Relaxed structures: Pmn21 AgCu2PS4(110) on C2/m As2Te3(001)

2 cells of AgCu2PS4(110) on 4 of As2Te3(001), with [1-10] along [130]; the film is strained by +2.6% and −4.8% in the plane and +1.7% along its normal. The learned potential PET-MAD placed the film on the substrate, for up to three pairs of terminations. DFT then relaxed up to 6 Å on each side of the interface, with the rest of the substrate held and the rest of the film rigid, and the same atoms of each slab alone.

The interface (16 Ag, 48 As, 32 Cu, 16 P, 64 S and 72 Te atoms), relaxed in r2SCAN+rVV10:
248
Lattice="-6.0325 7.3267 0 -10.0541 -7.3267 0 0 0 64" pbc="T T F"
As -12.05 -0.349 7.464
As -8.029 -0.349 7.464
As -4.007 -0.349 7.464
As -6.018 6.978 7.464
Te -10.051 -5.224 8.311
Te -12.062 2.103 8.311
Te -8.04 2.103 8.311
Te -4.019 2.103 8.311
Te -14.062 -1.419 8.901
Te -10.04 -1.419 8.901
Te -6.018 -1.419 8.901
Te -1.997 -1.419 8.901
As -14.079 1.299 10.28
As -10.057 1.299 10.28
As -6.036 1.299 10.28
As -2.014 1.299 10.28
Te -12.064 -3.521 11.376
Te -8.043 -3.521 11.376
Te -10.053 3.805 11.376
Te -6.032 3.805 11.376
Te -10.056 -7.03 12.033
Te -12.066 0.297 12.033
Te -8.045 0.297 12.033
Te -4.023 0.297 12.033
As -10.054 -4.503 13.129
As -12.065 2.824 13.129
As -8.043 2.824 13.129
As -4.022 2.824 13.129
Te -14.076 -1.884 14.588
Te -10.054 -1.884 14.588
Te -6.032 -1.884 14.588
Te -8.043 5.442 14.588
Te -8.043 -5.407 15.06
Te -10.054 1.92 15.06
Te -6.032 1.92 15.06
Te -2.011 1.92 15.06
As -12.065 -2.974 16.086
As -8.043 -2.974 16.086
As -10.054 4.353 16.086
As -6.032 4.353 16.086
As -10.054 -6.782 17.34
As -12.065 0.545 17.34
As -8.043 0.545 17.34
As -4.022 0.545 17.34
Te -10.054 -4.349 18.366
Te -6.032 -4.349 18.366
Te -8.043 2.978 18.366
Te -4.022 2.978 18.366
Te -14.076 -0.545 18.838
Te -10.054 -0.545 18.838
Te -6.032 -0.545 18.838
Te -2.011 -0.545 18.838
As -8.043 -5.253 20.298
As -10.054 2.074 20.298
As -6.032 2.073 20.298
As -2.011 2.074 20.298
Te -12.065 -2.721 21.383
Te -8.043 -2.721 21.383
Te -4.022 -2.721 21.383
Te -6.032 4.606 21.383
Te -10.054 -6.225 22.033
Te -12.065 1.102 22.033
Te -8.043 1.101 22.033
Te -4.022 1.101 22.033
As -10.054 -3.693 23.118
As -6.032 -3.693 23.118
As -8.043 3.634 23.118
As -4.022 3.634 23.118
Te -14.076 -1.075 24.578
Te -10.054 -1.075 24.578
Te -6.032 -1.075 24.578
Te -2.011 -1.075 24.578
Te -12.065 -4.597 25.05
Te -8.043 -4.597 25.05
Te -10.054 2.729 25.05
Te -6.033 2.729 25.05
As -12.065 -2.164 26.076
As -8.043 -2.164 26.076
As -4.022 -2.164 26.076
As -6.033 5.162 26.076
As -10.054 -5.972 27.33
As -12.065 1.354 27.33
As -8.043 1.355 27.33
As -4.022 1.354 27.33
Te -10.054 -3.539 28.356
Te -6.032 -3.539 28.356
Te -8.043 3.788 28.356
Te -4.022 3.788 28.356
Te -14.076 0.265 28.828
Te -10.054 0.265 28.828
Te -6.032 0.265 28.828
Te -2.011 0.265 28.828
As -12.065 -4.444 30.288
As -8.043 -4.444 30.288
As -10.054 2.883 30.288
As -6.032 2.883 30.288
Te -12.059 -1.925 31.426
Te -8.057 -1.933 31.382
Te -4.034 -1.934 31.371
Te -6.028 5.399 31.383
Te -10.058 -5.433 32.012
Te -12.065 1.899 32.043
Te -8.026 1.905 32.016
Te -4.014 1.91 32.006
As -8.085 4.389 33.142
As -3.973 4.414 33.082
As -9.986 -2.951 33.15
As -5.997 -2.944 33.153
Te -9.929 -0.188 34.272
Te -14.198 -0.197 34.37
Te -2.058 -0.227 34.448
Te -5.916 -0.206 34.453
Te -12.06 -3.672 35.118
Te -8.007 -3.72 35.14
Te -10.069 3.582 35.059
Te -6.098 3.571 35.116
As -12.018 -1.146 35.699
As -7.962 -1.215 35.873
As -6.08 6.064 35.935
As -3.991 -1.298 35.985
Ag -7.05 2.583 37.561
S -9.236 1.362 37.878
S -14.175 -2.319 37.991
Cu -8.306 -0.658 38.239
Ag -11.936 -1.237 38.284
S -4.808 1.446 38.313
S -9.745 -2.391 38.38
Cu -3.386 3.076 38.786
S -9.952 -7.135 39.19
S -4.896 -3.445 39.16
P -10.303 1.97 39.518
S -6.982 4.302 39.513
P -5.322 5.604 39.549
S -12.047 0.792 39.641
Cu -9.067 4.994 39.574
Cu -14.194 1.353 39.686
S -6.7 -0.772 39.836
S -11.641 -4.505 39.991
P -5.102 0.532 40.107
P -10.075 -3.153 40.242
S -3.316 -0.429 40.607
S -8.289 -4.069 40.743
Cu -6.405 -2.792 40.79
Cu -1.41 0.751 40.84
S -14.317 -1.845 41.346
S -9.266 1.832 41.322
Cu -12.416 -0.61 41.384
Cu -7.379 3.081 41.377
S -5.5 1.782 41.724
S -10.5 -1.826 41.769
Ag -8.319 -0.539 41.803
Ag -3.354 3.092 41.823
Ag -3.498 -1.694 42.791
Ag -8.533 -5.407 42.861
S -5.558 -3.076 42.867
S -0.532 0.564 42.888
Cu -10.615 2.214 43.107
Cu -5.592 5.86 43.13
S -12.356 0.769 43.254
S -7.329 4.432 43.254
Cu -10.483 -2.827 43.81
Cu -5.456 0.836 43.81
S -12.32 -4.168 44.122
S -7.293 -0.504 44.122
P -6.76 -2.462 44.453
P -1.733 1.201 44.453
S -8.497 -3.59 44.619
S -3.47 0.074 44.619
S -14.225 -1.501 44.871
S -9.198 2.163 44.871
P -12.584 -0.245 45.044
P -7.557 3.418 45.044
S -10.778 -1.211 45.402
S -5.751 2.452 45.402
Cu -8.9 0.085 45.688
Cu -3.873 3.748 45.688
S -10.702 -6.167 46.228
S -5.675 -2.503 46.228
Cu -8.731 -5.019 46.347
Cu -3.704 -1.356 46.347
S -12.922 1.036 46.633
S -7.895 4.699 46.633
Ag -10.872 2.464 46.77
Ag -5.845 6.127 46.77
Ag -10.957 -2.36 47.657
Ag -5.93 1.303 47.657
S -8.01 -0.096 47.76
S -2.983 3.567 47.76
Cu -7.031 -2.119 48.02
Cu -2.004 1.545 48.02
S -8.762 -3.596 48.156
S -3.735 0.067 48.156
Cu -12.921 0.134 48.712
Cu -7.894 3.797 48.712
S -14.758 -1.206 49.024
S -9.731 2.457 49.024
P -9.198 0.499 49.355
P -4.171 4.162 49.355
S -10.935 -0.628 49.521
S -5.908 3.035 49.521
S -10.63 -5.866 49.773
S -5.603 -2.203 49.773
P -8.99 -4.61 49.947
P -3.963 -0.947 49.947
S -13.216 1.75 50.304
S -8.189 5.413 50.304
Cu -11.338 3.046 50.591
Cu -6.311 6.709 50.591
S -13.14 -3.206 51.13
S -8.113 0.458 51.13
Cu -11.169 -2.058 51.25
Cu -6.142 1.605 51.25
S -9.328 -3.295 51.5
S -4.301 0.368 51.5
Ag -7.292 -1.912 51.638
Ag -2.265 1.752 51.638
Ag -13.374 0.619 52.605
S -10.35 2.752 52.612
Ag -8.347 4.282 52.605
S -5.322 6.416 52.612
Cu -9.415 0.69 53.038
Cu -4.388 4.353 53.038
S -11.214 -0.719 53.114
S -6.187 2.945 53.114
Cu -9.182 -4.072 53.59
Cu -4.155 -0.409 53.59
S -10.972 -5.562 53.732
S -5.945 -1.899 53.732
P -5.463 -3.84 54.19
P -0.436 -0.176 54.19
S -7.24 -4.89 54.452
Cu -7.99 -1.566 54.499
S -2.213 -1.227 54.452
Cu -2.963 2.097 54.499
S -13.039 -3.034 54.847
S -8.012 0.63 54.847
P -11.399 -1.75 54.929
P -6.372 1.913 54.929
S -9.647 -2.737 55.365
S -4.62 0.927 55.365
Cu -13.433 0.546 55.541
Cu -8.406 4.209 55.541
S -15.531 -0.052 55.98
Ag -10.165 1.175 56.013
S -10.504 3.611 55.98
Ag -5.138 4.838 56.013
S -11.783 -0.55 56.55
S -6.756 3.114 56.55

The strained slab of Pmn21 AgCu2PS4(110) alone (16 Ag, 32 Cu, 16 P and 64 S atoms), relaxed in r2SCAN+rVV10:
128
Lattice="-6.0325 7.3267 0 -10.0541 -7.3267 0 0 0 32" pbc="T T F"
S -9.326 1.414 6.635
S -4.299 5.077 6.635
Ag -12.086 -1.528 7.131
Ag -7.059 2.135 7.131
S -9.705 -2.155 7.241
S -4.678 1.508 7.241
Cu -8.434 -0.356 7.675
Cu -3.407 3.307 7.675
S -9.966 -7.068 8.015
S -4.938 -3.405 8.014
S -12.065 0.738 8.331
P -10.383 1.998 8.303
S -7.037 4.401 8.33
P -5.356 5.661 8.303
Cu -14.166 1.355 8.567
Cu -9.139 5.018 8.567
S -11.599 -4.44 8.729
S -6.572 -0.776 8.73
P -10.052 -3.071 9.036
P -5.025 0.592 9.036
S -8.29 -4.027 9.545
S -3.263 -0.363 9.545
Cu -6.399 -2.802 9.686
Cu -1.373 0.861 9.687
S -14.312 -1.829 10.095
S -9.285 1.835 10.095
Cu -12.437 -0.552 10.158
Cu -7.41 3.112 10.158
S -10.519 -1.798 10.602
Ag -8.319 -0.522 10.625
S -5.491 1.865 10.602
Ag -3.291 3.14 10.624
Ag -8.514 -5.388 11.659
S -5.533 -3.097 11.723
Ag -3.487 -1.725 11.659
S -0.506 0.566 11.723
Cu -10.581 2.181 11.919
Cu -5.554 5.845 11.918
S -12.345 0.77 12.079
S -7.317 4.434 12.079
Cu -10.471 -2.826 12.635
Cu -5.444 0.837 12.635
S -12.308 -4.166 12.947
S -7.281 -0.503 12.947
P -6.748 -2.461 13.278
P -1.721 1.202 13.278
S -8.485 -3.588 13.444
S -3.458 0.075 13.444
S -14.213 -1.499 13.696
S -9.186 2.164 13.696
P -12.572 -0.243 13.87
P -7.545 3.42 13.87
S -10.766 -1.21 14.227
S -5.739 2.453 14.227
Cu -8.888 0.086 14.514
Cu -3.861 3.749 14.514
S -10.69 -6.165 15.053
S -5.663 -2.502 15.053
Cu -8.719 -5.018 15.173
Cu -3.692 -1.354 15.173
S -12.911 1.037 15.459
S -7.883 4.7 15.459
Ag -10.86 2.465 15.595
Ag -5.833 6.129 15.595
Ag -10.945 -2.359 16.482
Ag -5.918 1.305 16.482
S -7.999 -0.095 16.585
S -2.972 3.568 16.585
Cu -7.019 -2.117 16.845
Cu -1.992 1.546 16.845
S -8.75 -3.595 16.981
S -3.723 0.068 16.981
Cu -12.909 0.135 17.538
Cu -7.882 3.799 17.538
S -14.746 -1.205 17.85
S -9.719 2.458 17.85
P -9.186 0.5 18.18
P -4.159 4.164 18.18
S -10.923 -0.627 18.346
S -5.896 3.036 18.346
S -10.618 -5.865 18.599
S -5.591 -2.201 18.599
P -8.978 -4.609 18.772
P -3.951 -0.946 18.772
S -13.204 1.751 19.13
S -8.177 5.415 19.13
Cu -11.326 3.047 19.416
Cu -6.299 6.71 19.416
S -13.128 -3.204 19.955
S -8.101 0.459 19.955
Cu -11.157 -2.057 20.075
Cu -6.13 1.607 20.075
S -9.317 -3.294 20.326
S -4.29 0.369 20.326
Ag -7.28 -1.91 20.463
Ag -2.253 1.753 20.463
Ag -13.363 0.621 21.43
S -10.338 2.754 21.437
Ag -8.335 4.284 21.43
S -5.311 6.417 21.437
S -11.202 -0.717 21.939
Cu -9.403 0.691 21.863
S -6.175 2.946 21.939
Cu -4.376 4.354 21.863
Cu -9.171 -4.071 22.415
Cu -4.144 -0.408 22.415
S -10.96 -5.561 22.557
S -5.933 -1.897 22.557
P -5.451 -3.838 23.015
P -0.424 -0.175 23.015
S -7.228 -4.888 23.277
Cu -7.978 -1.565 23.324
S -2.201 -1.225 23.277
Cu -2.951 2.099 23.324
S -13.028 -3.032 23.672
S -8.001 0.631 23.672
P -11.387 -1.749 23.754
P -6.36 1.915 23.754
S -9.635 -2.735 24.19
S -4.608 0.928 24.19
Cu -13.421 0.547 24.366
Cu -8.394 4.211 24.366
S -15.519 -0.051 24.805
Ag -10.153 1.176 24.838
S -10.492 3.613 24.805
Ag -5.126 4.839 24.838
S -11.771 -0.548 25.375
S -6.744 3.115 25.375
